Relaxed structures: Fm-3m Co(111) on Fm-3m Cu(111)

7 cells of Co(111) on 7 of Cu(111), with [1-32] along [2-31]; the film is strained by +1.9% and +1.9% in the plane and −2.1% along its normal. The learned potential PET-MAD placed the film on the substrate, for up to three pairs of terminations. DFT then relaxed up to 6 Å on each side of the interface, with the rest of the substrate held and the rest of the film rigid, and the same atoms of each slab alone.

The interface (Co42Cu42), relaxed in r2SCAN+rVV10:
84
Lattice="-1.262 6.5574 0 -5.0479 -4.3716 0 0 0 35.84" pbc="T T F"
Cu -5.047 -1.462 6.824
Cu -2.523 -1.462 6.824
Cu -3.785 0.724 6.824
Cu -1.261 0.724 6.824
Cu -5.047 2.91 6.824
Cu -2.523 2.91 6.824
Cu -1.261 5.095 6.824
Cu -5.048 -2.92 8.851
Cu -3.786 -0.734 8.851
Cu -1.262 -0.734 8.851
Cu -5.048 1.452 8.851
Cu -2.524 1.452 8.851
Cu -3.786 3.638 8.851
Cu -1.262 3.638 8.851
Cu -3.781 -2.184 10.884
Cu -5.043 0.002 10.884
Cu -2.519 0.002 10.884
Cu -6.305 2.188 10.884
Cu -3.781 2.188 10.884
Cu -1.257 2.188 10.884
Cu -2.519 4.374 10.884
Cu -5.045 -1.456 12.924
Cu -2.524 -1.452 12.916
Cu -3.784 0.741 12.92
Cu -1.267 0.733 12.927
Cu -5.055 2.917 12.919
Cu -2.521 2.922 12.925
Cu -1.259 5.1 12.92
Cu -3.777 -0.702 14.945
Cu -3.803 3.643 14.943
Cu -5.063 -2.921 14.97
Cu -1.252 -0.741 14.952
Cu -5.052 1.462 14.959
Cu -2.527 1.477 14.976
Cu -1.242 3.638 14.968
Cu -3.826 -2.098 16.951
Cu -5.023 0.041 17.027
Cu -2.429 0.007 16.981
Cu -6.298 2.169 17.03
Cu -3.84 2.191 17.021
Cu -1.267 2.192 17.047
Cu -2.549 4.287 16.962
Co -5.509 -1.042 19.142
Co -0.844 0.864 19.14
Co -2.756 2.44 19.143
Co -3.472 -2.652 19.18
Co -3.254 -0.099 19.167
Co -5.135 1.477 19.154
Co -2.429 5.009 19.175
Co -4.96 -2.372 21.108
Co -2.623 -1.434 21.118
Co -4.621 0.124 21.123
Co -2.264 1.057 21.106
Co -4.229 2.61 21.123
Co -1.902 3.573 21.11
Co -1.529 6.077 21.121
Co -4.422 -3.723 23.125
Co -4.066 -1.228 23.123
Co -1.722 -0.291 23.122
Co -3.704 1.266 23.125
Co -1.362 2.207 23.117
Co -3.345 3.769 23.123
Co -1.005 4.707 23.126
Co -3.527 -2.581 25.116
Co -5.51 -1.02 25.116
Co -3.166 -0.083 25.116
Co -0.822 0.853 25.116
Co -5.149 1.478 25.116
Co -2.805 2.415 25.116
Co -2.445 4.913 25.116
Co -4.969 -2.373 27.096
Co -2.625 -1.436 27.096
Co -4.608 0.125 27.096
Co -2.265 1.062 27.096
Co -4.248 2.623 27.096
Co -1.904 3.56 27.096
Co -1.544 6.058 27.096
Co -4.428 -3.726 29.075
Co -4.067 -1.228 29.075
Co -1.724 -0.291 29.075
Co -3.707 1.27 29.075
Co -1.363 2.207 29.075
Co -3.346 3.768 29.075
Co -1.003 4.705 29.075

The strained slab of Fm-3m Co(111) alone (Co42), relaxed in r2SCAN+rVV10:
42
Lattice="-1.262 6.5574 0 -5.0479 -4.3716 0 0 0 23.04" pbc="T T F"
Co -3.52 -2.576 6.584
Co -5.503 -1.014 6.584
Co -3.159 -0.078 6.584
Co -0.816 0.859 6.584
Co -5.142 1.484 6.584
Co -2.799 2.42 6.584
Co -2.438 4.918 6.584
Co -4.962 -2.37 8.499
Co -2.619 -1.433 8.499
Co -4.602 0.128 8.499
Co -2.258 1.065 8.499
Co -4.241 2.627 8.499
Co -1.898 3.563 8.499
Co -1.537 6.061 8.499
Co -4.426 -3.724 10.52
Co -4.066 -1.226 10.52
Co -1.722 -0.289 10.52
Co -3.705 1.272 10.52
Co -1.361 2.209 10.52
Co -3.344 3.77 10.52
Co -1.001 4.707 10.52
Co -3.524 -2.579 12.51
Co -5.507 -1.017 12.51
Co -3.164 -0.08 12.51
Co -0.82 0.856 12.51
Co -5.147 1.481 12.51
Co -2.803 2.418 12.51
Co -2.442 4.916 12.51
Co -4.966 -2.37 14.489
Co -2.623 -1.433 14.489
Co -4.606 0.128 14.489
Co -2.262 1.065 14.489
Co -4.245 2.626 14.489
Co -1.902 3.563 14.489
Co -1.541 6.061 14.489
Co -4.426 -3.723 16.468
Co -4.065 -1.225 16.468
Co -1.721 -0.289 16.468
Co -3.704 1.273 16.468
Co -1.361 2.209 16.468
Co -3.344 3.771 16.468
Co -1 4.708 16.468
